Relaxed structures from a DFT study of self-trapped holes (a peroxide at charge +2) in amorphous InGaZnO4 of low density (5.53 g/cm³)

They can include metastable forms and reference structures, such as a clean host or a free molecule. Learned potentials proposed many of the starting structures, and made any amorphous part.

A periodic cell (24 Ga, 24 In, 96 O and 24 Zn atoms), relaxed in r2SCAN:
168
Lattice="13.2654 0 0 0 13.2654 0 0 0 13.2654" pbc="T T T"
In 7.632 1.747 0.11
O 11.41 3.002 0.232
O 2.937 5.632 0.223
Ga 2.779 1.597 0.324
Zn 13.159 2.159 0.73
O 6.788 8.628 0.75
Zn 10.432 9.511 0.738
O 5.619 4.102 0.887
O 8.723 10.709 1.049
O 6.228 0.408 1.063
O 3.7 8.568 1.055
In 5.205 9.952 1.211
O 8.048 5.7 1.303
Zn 10.048 5.948 1.306
Ga 2.318 11.762 1.34
O 4.172 11.843 1.27
In 10.047 12.419 1.325
O 1.918 0.305 1.387
Zn 3.807 4.451 1.586
O 3.234 2.654 1.735
O 12.171 12.533 1.735
Ga 7.614 7.405 1.821
O 9.464 7.811 1.839
O 8.191 2.727 1.911
Zn 10.302 3.048 1.906
Ga 7.142 4.244 1.89
Zn 3.295 7.368 2.43
O 11.313 9.781 2.439
Ga 5.347 12.992 2.525
O 10.259 1.236 2.584
O 0.184 2.116 2.684
O 10.788 4.772 2.653
O 1.466 10.857 2.68
Zn 7.969 10.709 2.847
O 4.038 5.74 2.996
O 5.96 11.034 3.044
Zn 12.722 10.966 3.001
In 2.261 1.506 3.216
Ga 10.213 8.63 3.329
O 9.038 12.271 3.287
In 12.103 0.699 3.394
O 6.582 7.384 3.37
O 3.919 0.254 3.66
In 8.443 1.03 3.732
O 6.729 4.532 3.71
O 6.44 0.524 3.95
Ga 5.542 5.968 4
O 2.356 8.02 3.952
O 8.73 9.403 4.082
Ga 1.95 9.823 4.113
Ga 11.085 5.589 4.246
O 11.322 7.452 4.22
O 11.948 12.212 4.428
O 1.957 2.979 4.606
Zn 0.051 3.18 4.621
Ga 5.287 10.761 4.771
O 8.994 2.73 4.92
Zn 7.392 8.301 4.907
O 0.288 9.97 4.892
Zn 10.059 11.774 4.91
Ga 8.07 4.313 4.981
O 9.371 5.671 5.014
O 3.447 10.422 4.995
Ga 5 0.519 5.186
O 11.917 1.932 5.15
O 12.512 4.893 5.216
O 4.87 6.308 5.666
In 2.917 7.088 5.716
O 5.982 9.387 5.719
O 9.378 0.196 5.841
In 12.161 8.63 5.765
O 1.291 13.072 5.876
Ga 10.331 1.845 5.98
O 10.85 10.371 5.984
O 5.179 12.143 6.027
O 4.559 1.992 6.165
In 13.042 11.707 6.15
In 2.972 3.429 6.339
O 2.072 5.322 6.43
O 0.397 7.392 6.496
O 7.202 4.492 6.561
Ga 0.239 5.577 6.638
O 7.694 7.376 6.622
Ga 9.304 6.524 6.706
O 10.663 7.72 7.139
In 3.71 10.734 7.082
O 2.949 8.548 7.232
Zn 5.853 5.668 7.298
O 1.485 2.544 7.488
Zn 8.509 0.414 7.595
O 7.149 1.837 7.635
O 12.965 10.011 7.637
O 9.823 5.102 7.727
In 6.47 8.769 7.689
In 10.081 9.618 7.742
O 9.981 2.102 7.781
Ga 5.455 2.493 7.755
O 4.519 4.148 7.846
Zn 1.037 8.692 7.824
In 1.321 0.471 7.852
In 8.405 3.532 8.025
O 8.104 10.011 7.965
O 12.779 12.643 8.13
O 2.674 12.026 8.232
O 13.047 4.979 8.345
O 4.877 9.84 8.622
O 5.52 7.08 8.681
Ga 0.72 3.446 8.917
Ga 12.597 11.117 9.126
O 4.807 1.572 9.182
In 3.543 7.907 9.238
O 7.942 12.869 9.246
In 11.071 5.516 9.294
O 10.815 10.602 9.393
Zn 11.034 2.172 9.482
O 7.252 4.223 9.504
O 12.952 2.113 9.593
Zn 3.843 4.66 9.608
Zn 7.989 10.9 9.598
Zn 6.259 0.484 9.687
O 1.505 8.531 9.652
O 2.215 3.496 10.007
Ga 3.126 12.338 9.987
O 2.06 0.567 10.052
O 11.764 7.232 10.318
O 2.815 6.206 10.422
O 4.967 12.355 10.441
O 10.762 3.873 10.508
O 9.211 6.268 10.512
Zn 3.564 2.009 10.562
Zn 6.283 7.388 10.599
O 7.038 9.243 10.609
O 10.191 0.904 10.655
In 5.109 10.24 10.739
In 0.557 7.011 10.759
O 3 10.72 10.876
O 13.23 10.955 10.854
Ga 8.064 4.899 10.964
Zn 0.641 1.407 11.114
Ga 8.721 13.223 11.124
O 4.505 8.256 11.155
Zn 10.549 10.514 11.258
O 8.709 11.37 11.33
O 4.324 3.854 11.414
Ga 1.437 10.008 11.504
O 7.018 0.652 11.614
O 0.229 5.142 11.566
Ga 10.366 7.188 11.615
O 6.591 5.91 11.699
In 2.151 4.438 11.943
Zn 11.736 4.455 12.166
O 9.809 8.835 12.214
O 3.845 0.992 12.273
Zn 10.866 1.523 12.336
O 7.57 3.555 12.271
Ga 5.827 4.342 12.335
O 1.343 8.315 12.267
O 12.724 0.777 12.504
In 3.237 7.451 12.573
In 7.836 9.83 12.567
In 5.352 12.877 12.579
O 1.432 2.566 12.717
O 5.888 10.837 12.669
O 10.931 6.07 12.926
O 11.088 11.142 12.969
In 12.893 12.07 12.992
O 9.306 0.484 13.121
O 1.437 11.134 13.111

A periodic cell (24 Ga, 24 In, 96 O and 24 Zn atoms, charge +1, net moment 1 μB), relaxed in HSE06:
168
Lattice="13.2654 0 0 0 13.2654 0 0 0 13.2654" pbc="T T T"
In 7.649 1.77 0.091
O 2.948 5.679 0.087
O 11.416 3.03 0.235
Ga 2.849 1.729 0.288
Zn 13.164 2.219 0.743
Zn 10.435 9.499 0.666
O 5.564 4.26 0.901
O 6.761 8.718 0.852
O 8.784 10.732 1.017
O 6.298 0.462 1.078
O 3.664 8.641 1.06
O 1.972 0.422 1.322
O 8.03 5.747 1.27
Zn 10.028 5.964 1.271
Ga 2.338 11.863 1.334
O 4.191 11.955 1.262
In 10.057 12.421 1.272
In 5.142 10.021 1.407
Zn 3.758 4.688 1.584
O 3.204 2.852 1.682
O 12.149 12.521 1.723
O 8.191 2.795 1.841
Ga 7.609 7.439 1.818
O 9.464 7.838 1.782
Zn 10.248 3.046 1.876
Ga 7.126 4.289 1.85
O 11.326 9.758 2.377
Ga 5.437 13.032 2.528
O 10.249 1.248 2.61
O 10.732 4.765 2.619
O 0.172 2.101 2.687
Zn 3.317 7.743 2.672
O 1.461 11.031 2.729
Zn 8.106 10.71 2.849
Zn 12.75 10.928 2.86
O 3.984 5.975 3.009
O 6.199 11.22 2.977
In 2.332 1.628 3.086
Ga 10.239 8.602 3.272
O 9.232 12.241 3.316
In 12.088 0.658 3.36
O 6.643 7.361 3.398
O 4.006 9.898 3.524
O 3.957 0.36 3.583
O 6.696 4.53 3.682
In 8.498 0.935 3.819
O 6.484 0.523 4.026
Ga 5.534 5.997 3.974
O 2.122 8.118 4.141
O 8.787 9.368 4.083
Ga 2.211 10.006 4.078
Ga 11.015 5.527 4.221
O 11.244 7.375 4.198
Zn 0.013 3.143 4.517
O 12.272 12.169 4.48
O 13.25 9.647 4.574
Ga 5.324 10.643 4.559
O 1.907 2.781 4.683
O 8.996 2.693 4.937
Zn 7.425 8.299 4.92
Zn 10.246 11.786 4.936
Ga 8.027 4.261 4.953
O 9.337 5.602 5.048
Ga 4.972 0.467 5.15
O 11.954 1.821 5.152
O 12.462 4.81 5.151
O 4.843 6.265 5.647
In 2.896 6.995 5.687
O 5.976 9.397 5.684
O 2.043 10.887 5.716
O 9.442 0.164 5.847
In 11.994 8.427 5.828
O 4.862 11.97 5.786
Ga 10.361 1.833 5.976
O 10.905 10.346 6.008
In 13.238 11.321 6.104
O 4.529 1.875 6.202
In 2.963 3.328 6.348
O 2.028 5.213 6.34
O 0.258 7.26 6.544
O 7.211 4.488 6.554
Ga 0.2 5.448 6.575
O 7.614 7.356 6.641
Ga 9.195 6.459 6.732
In 3.589 10.796 7.127
O 10.485 7.734 7.154
O 2.966 8.439 7.203
Zn 5.848 5.679 7.263
O 1.495 2.39 7.489
Zn 8.53 0.41 7.603
O 7.16 1.815 7.573
In 6.371 8.797 7.65
O 12.963 9.825 7.598
Ga 5.461 2.436 7.748
In 9.971 9.656 7.711
O 10.005 2.086 7.772
O 4.503 4.081 7.786
O 9.799 5.082 7.765
Zn 1.063 8.52 7.776
O 13.021 12.437 7.899
In 8.401 3.501 7.99
O 8.015 10.012 7.989
O 2.753 12.305 8.248
O 12.987 4.817 8.256
In 1.214 0.541 8.37
O 4.791 9.891 8.61
O 5.5 7.108 8.662
Ga 0.703 3.388 8.873
Ga 12.63 10.978 9.046
O 4.838 1.545 9.202
In 3.505 7.887 9.217
O 7.957 12.864 9.25
In 11.071 5.44 9.316
O 10.842 10.592 9.328
O 13.056 1.881 9.496
Zn 11.078 2.095 9.459
O 7.255 4.13 9.486
Zn 3.777 4.647 9.502
O 1.477 8.575 9.629
Zn 7.875 10.9 9.629
Zn 6.293 0.487 9.757
O 2.166 3.432 9.981
Ga 3.224 12.389 10.03
O 2.716 6.161 10.185
O 2.119 0.557 10.318
O 11.742 7.192 10.274
O 11.045 3.767 10.49
O 5.02 12.338 10.513
Zn 3.68 2.061 10.623
O 9.261 6.108 10.557
Zn 6.201 7.41 10.579
O 10.231 0.859 10.652
In 0.538 7.069 10.736
O 6.962 9.266 10.653
In 5.049 10.212 10.811
O 2.988 10.752 10.839
O 0.005 11.021 10.764
Ga 7.963 4.88 10.951
O 4.404 8.229 11.142
Ga 8.751 13.201 11.131
Zn 0.681 1.527 11.236
Zn 10.502 10.496 11.207
O 8.69 11.351 11.333
O 4.291 3.908 11.354
Ga 1.431 10.066 11.482
O 7.063 0.626 11.638
O 0.253 5.217 11.552
O 6.54 5.922 11.648
Ga 10.357 7.169 11.593
In 2.158 4.511 11.847
Zn 11.795 4.501 12.205
O 1.304 8.381 12.235
O 9.767 8.821 12.151
O 4.008 1.113 12.34
Zn 10.877 1.562 12.324
O 7.467 3.566 12.271
Ga 5.748 4.397 12.351
O 12.728 0.816 12.543
In 7.772 9.854 12.615
O 1.45 2.658 12.719
In 3.179 7.568 12.672
O 5.827 10.816 12.739
In 5.387 12.865 12.652
O 10.973 6.114 12.926
O 11.128 11.133 12.901
In 12.89 12.104 12.939
O 9.336 0.512 13.116
O 1.432 11.196 13.114
